Relaxed structures: Fm-3m VN(100) on F-43m BP(100)

5 cells of VN(100) on 4 of BP(100), with [031] along [01-1]; the film is strained by −1.2% and −1.2% in the plane and +0.9% along its normal. The learned potential PET-MAD placed the film on the substrate, for up to three pairs of terminations. DFT then relaxed up to 6 Å on each side of the interface, with the rest of the substrate held and the rest of the film rigid, and the same atoms of each slab alone.

The interface (40 B, 30 N, 40 P and 30 V atoms), relaxed in r2SCAN+rVV10:
140
Lattice="0 6.4021 0 -6.4021 0 0 0 0 48" pbc="T T F"
B -3.207 3.197 7.114
B -0.006 6.398 7.114
P -3.199 1.452 7.391
P -0.001 1.741 7.389
P -6.4 4.653 7.391
P -3.202 4.942 7.389
B -4.802 1.599 8.585
B -1.598 1.602 8.587
B -4.799 4.803 8.587
B -1.601 4.8 8.585
P -4.797 0 9.73
P -1.602 0 9.729
P -4.803 3.201 9.729
P -1.596 3.201 9.73
B -3.2 0.001 10.855
B 0 0 10.855
B -6.401 3.202 10.855
B -3.201 3.201 10.855
P -3.201 1.601 11.986
P 0 1.601 11.986
P -3.201 4.802 11.986
P 0 4.802 11.986
B -4.802 1.601 13.117
B -1.601 1.601 13.117
B -4.802 4.802 13.117
B -1.601 4.802 13.117
P -4.802 0 14.249
P -1.601 0 14.249
P -4.802 3.201 14.249
P -1.601 3.201 14.249
B -3.201 0 15.381
B 0 0 15.381
B -3.201 3.201 15.381
B 0 3.201 15.381
P -3.201 1.601 16.513
P 0 1.601 16.513
P -3.201 4.802 16.513
P 0 4.802 16.513
B -4.802 1.601 17.644
B -1.601 1.601 17.644
B -4.802 4.802 17.644
B -1.601 4.802 17.644
P -4.802 0 18.776
P -1.601 0 18.776
P -4.802 3.201 18.776
P -1.601 3.201 18.776
B -3.201 0 19.908
B 0 0 19.908
B -3.201 3.201 19.908
B 0 3.201 19.908
P -3.201 1.601 21.04
P 0 1.601 21.04
P -3.201 4.802 21.04
P 0 4.802 21.04
B -4.802 1.601 22.171
B -1.601 1.601 22.171
B -4.802 4.802 22.171
B -1.601 4.802 22.171
P -4.782 3.206 23.309
P -1.614 3.201 23.295
P -4.798 6.401 23.312
P -1.602 6.397 23.302
B -0.008 3.207 24.382
B -0.009 6.399 24.431
B -3.183 3.204 24.488
B -3.191 6.394 24.454
P -0.02 1.642 25.509
P -0.024 4.763 25.533
P -3.174 1.571 25.608
P -3.178 4.826 25.639
B -4.833 1.607 26.643
B -1.55 1.633 26.75
B -4.844 4.739 26.681
B -1.55 4.83 26.8
P -5.264 6.382 27.634
P -4.773 3.139 27.837
P -1.133 0.075 27.887
P -1.617 3.225 27.919
B -6.34 3.125 28.998
B -4.603 6.266 29.352
N -6.393 2.591 30.346
N -2.625 1.422 30.502
N -3.843 4.033 30.537
N -5.164 0.124 30.602
N -1.239 5.11 30.581
V -0.867 0.601 30.678
V -2.069 3.309 30.672
V -3.038 5.878 30.723
V -4.427 2.168 30.778
V -5.738 4.52 30.773
V -2.498 1.351 32.542
V -6.345 2.654 32.493
V -5.181 0.066 32.624
V -3.824 3.9 32.576
V -1.196 5.274 32.622
N -0.621 0.783 32.693
N -4.446 1.977 32.721
N -1.898 3.303 32.666
N -5.748 4.54 32.731
N -3.213 5.851 32.686
N -5.121 0.094 34.727
N -2.594 1.384 34.707
N -0.017 2.631 34.681
N -3.802 3.976 34.722
N -1.264 5.174 34.728
V -0.686 0.69 34.849
V -4.519 2.121 34.846
V -1.921 3.219 34.847
V -3.135 5.915 34.848
V -5.721 4.532 34.869
V -5.112 0.099 36.81
N -0.631 0.739 36.81
V -2.551 1.379 36.81
N -4.472 2.019 36.81
V -6.393 2.66 36.81
N -1.911 3.3 36.81
V -3.832 3.94 36.81
N -5.752 4.58 36.81
V -1.271 5.221 36.81
N -3.192 5.861 36.81
N -5.11 0.094 38.851
N -2.549 1.375 38.851
N -6.39 2.655 38.851
N -3.829 3.936 38.851
N -1.269 5.216 38.851
V -0.63 0.733 38.982
V -4.471 2.014 38.982
V -1.91 3.294 38.982
V -5.752 4.574 38.982
V -3.191 5.855 38.982
V -5.112 0.098 40.784
V -2.551 1.378 40.784
V -6.393 2.658 40.784
V -3.832 3.939 40.784
V -1.271 5.219 40.784
N -0.626 0.739 41.045
N -4.468 2.019 41.045
N -1.907 3.3 41.045
N -5.748 4.58 41.045
N -3.187 5.861 41.045

The strained slab of Fm-3m VN(100) alone (30 N and 30 V atoms), relaxed in r2SCAN+rVV10:
60
Lattice="0 6.4021 0 -6.4021 0 0 0 0 24" pbc="T T F"
N -5.095 0.39 6.649
N -2.541 1.603 6.719
N -3.877 4.186 6.651
N -1.284 5.462 6.728
N -0.021 2.936 6.764
V -0.587 0.968 6.991
V -4.456 2.293 6.96
V -1.996 3.54 6.995
V -5.755 4.912 6.978
V -3.214 6.065 6.974
V -5.212 0.334 8.762
V -2.597 1.734 8.78
V -6.395 2.831 8.778
V -3.787 4.161 8.785
V -1.249 5.509 8.829
N -4.502 2.252 8.906
N -1.871 3.594 8.947
N -5.742 4.789 8.906
N -3.231 6.139 8.887
N -0.705 0.994 8.956
N -5.165 0.361 10.921
N -2.597 1.623 10.939
N -6.367 2.955 10.947
N -3.811 4.157 10.928
N -1.28 5.492 10.966
V -0.705 1.098 11.095
V -4.511 2.215 11.088
V -1.857 3.522 11.08
V -5.677 4.88 11.075
V -3.244 6.075 11.069
V -5.124 0.361 13.038
N -0.643 1.001 13.038
V -2.564 1.641 13.038
N -4.484 2.281 13.038
V -0.003 2.922 13.038
N -1.923 3.562 13.038
V -3.844 4.202 13.038
N -5.765 4.842 13.038
V -1.283 5.482 13.038
N -3.204 6.123 13.038
N -5.122 0.356 15.079
N -2.561 1.637 15.079
N 0 2.917 15.079
N -3.842 4.198 15.079
N -1.281 5.478 15.079
V -0.642 0.995 15.21
V -4.484 2.276 15.21
V -1.923 3.556 15.21
V -5.764 4.836 15.21
V -3.203 6.117 15.21
V -5.125 0.359 17.012
V -2.564 1.64 17.012
V -0.003 2.92 17.012
V -3.844 4.201 17.012
V -1.283 5.481 17.012
N -0.639 1.001 17.274
N -4.48 2.281 17.274
N -1.919 3.562 17.274
N -5.76 4.842 17.274
N -3.2 6.123 17.274

The interface (40 B, 30 N, 40 P and 30 V atoms), relaxed in r2SCAN+rVV10:
140
Lattice="0 6.4021 0 -6.4021 0 0 0 0 50.4" pbc="T T F"
P -3.2 1.593 7.283
P -6.401 4.794 7.283
B -4.329 1.6 8.753
B -2.072 1.602 8.756
B -5.274 4.803 8.756
B -1.128 4.801 8.753
P -4.801 0 9.732
P -1.599 0 9.731
P -4.8 3.201 9.731
P -1.599 3.201 9.732
B -6.401 0.044 10.886
B -6.401 3.156 10.888
B -3.2 3.245 10.886
B -3.2 6.357 10.888
P -3.2 1.6 11.999
P 0 1.599 12.038
P -6.401 4.801 11.999
P -3.201 4.801 12.038
B -4.802 1.601 13.15
B -1.601 1.601 13.15
B -4.802 4.802 13.15
B -1.601 4.802 13.15
P -4.802 0 14.281
P -1.601 0 14.281
P -4.802 3.201 14.281
P -1.601 3.201 14.281
B -3.201 0 15.413
B 0 0 15.413
B -3.201 3.201 15.413
B 0 3.201 15.413
P -3.201 1.601 16.545
P 0 1.601 16.545
P -3.201 4.802 16.545
P 0 4.802 16.545
B -4.802 1.601 17.677
B -1.601 1.601 17.677
B -4.802 4.802 17.677
B -1.601 4.802 17.677
P -4.802 0 18.808
P -1.601 0 18.808
P -4.802 3.201 18.808
P -1.601 3.201 18.808
B -3.201 0 19.94
B 0 0 19.94
B -3.201 3.201 19.94
B 0 3.201 19.94
P -3.201 1.601 21.072
P 0 1.601 21.072
P -3.201 4.802 21.072
P 0 4.802 21.072
B -4.802 1.601 22.204
B -1.601 1.601 22.204
B -4.802 4.802 22.204
B -1.601 4.802 22.204
P -4.802 0 23.335
P -1.601 0 23.335
P -4.802 3.201 23.335
P -1.601 3.201 23.335
B -6.401 0.014 24.458
B -3.2 3.211 24.476
B -0.004 3.181 24.471
B -3.197 6.397 24.463
P -0.014 4.808 25.544
P -3.183 1.593 25.593
P -3.217 4.816 25.616
P -6.396 1.584 25.651
B -4.881 4.814 26.705
B -1.564 4.816 26.692
B -4.735 1.587 26.754
B -1.627 1.584 26.796
P -4.757 3.229 27.854
P -1.588 3.263 27.864
P -4.833 6.38 27.918
P -1.66 6.325 27.951
B -6.36 2.893 28.81
B -3.171 3.773 28.825
B -0.057 0.376 28.919
B -3.277 5.734 28.9
P -0.361 1.727 30.187
P -3.256 4.649 30.473
N -0.022 4.333 32.447
N -1.383 0.432 32.524
N -2.589 3 32.5
N -5.125 1.783 32.56
V -0.691 2.324 32.603
V -4.46 3.779 32.616
V -1.984 4.848 32.605
N -3.906 5.697 32.727
V -5.893 6.298 32.732
V -3.213 1.183 32.765
V -1.206 0.539 34.514
V -2.614 3.144 34.516
V -0.07 4.338 34.472
V -5.213 1.751 34.572
N -3.211 1.156 34.675
N -0.696 2.454 34.674
N -4.553 3.666 34.676
N -1.914 5.022 34.698
V -3.807 5.51 34.672
N -5.75 6.221 34.72
N -1.313 0.497 36.708
N -5.17 1.77 36.737
N -2.594 3.123 36.695
N 0.001 4.288 36.712
V -3.225 1.24 36.835
V -0.756 2.37 36.837
V -4.505 3.733 36.803
V -1.824 5.007 36.84
N -3.834 5.656 36.755
V -5.793 6.203 36.84
V -1.301 0.506 38.802
N -3.221 1.147 38.802
V -5.142 1.787 38.802
N -0.661 2.427 38.802
V -2.581 3.067 38.802
N -4.502 3.707 38.802
V -0.02 4.348 38.802
N -1.941 4.988 38.802
V -3.862 5.628 38.802
N -5.782 6.268 38.802
N -1.298 0.502 40.843
N -5.14 1.782 40.843
N -2.579 3.063 40.843
N -0.018 4.343 40.843
N -3.859 5.623 40.843
V -3.221 1.141 40.974
V -0.66 2.421 40.974
V -4.501 3.701 40.974
V -1.94 4.982 40.974
V -5.782 6.262 40.974
V -1.301 0.505 42.776
V -5.142 1.785 42.776
V -2.581 3.066 42.776
V -0.021 4.346 42.776
V -3.862 5.627 42.776
N -3.217 1.146 43.038
N -0.656 2.427 43.038
N -4.498 3.707 43.038
N -1.937 4.988 43.038
N -5.778 6.268 43.038
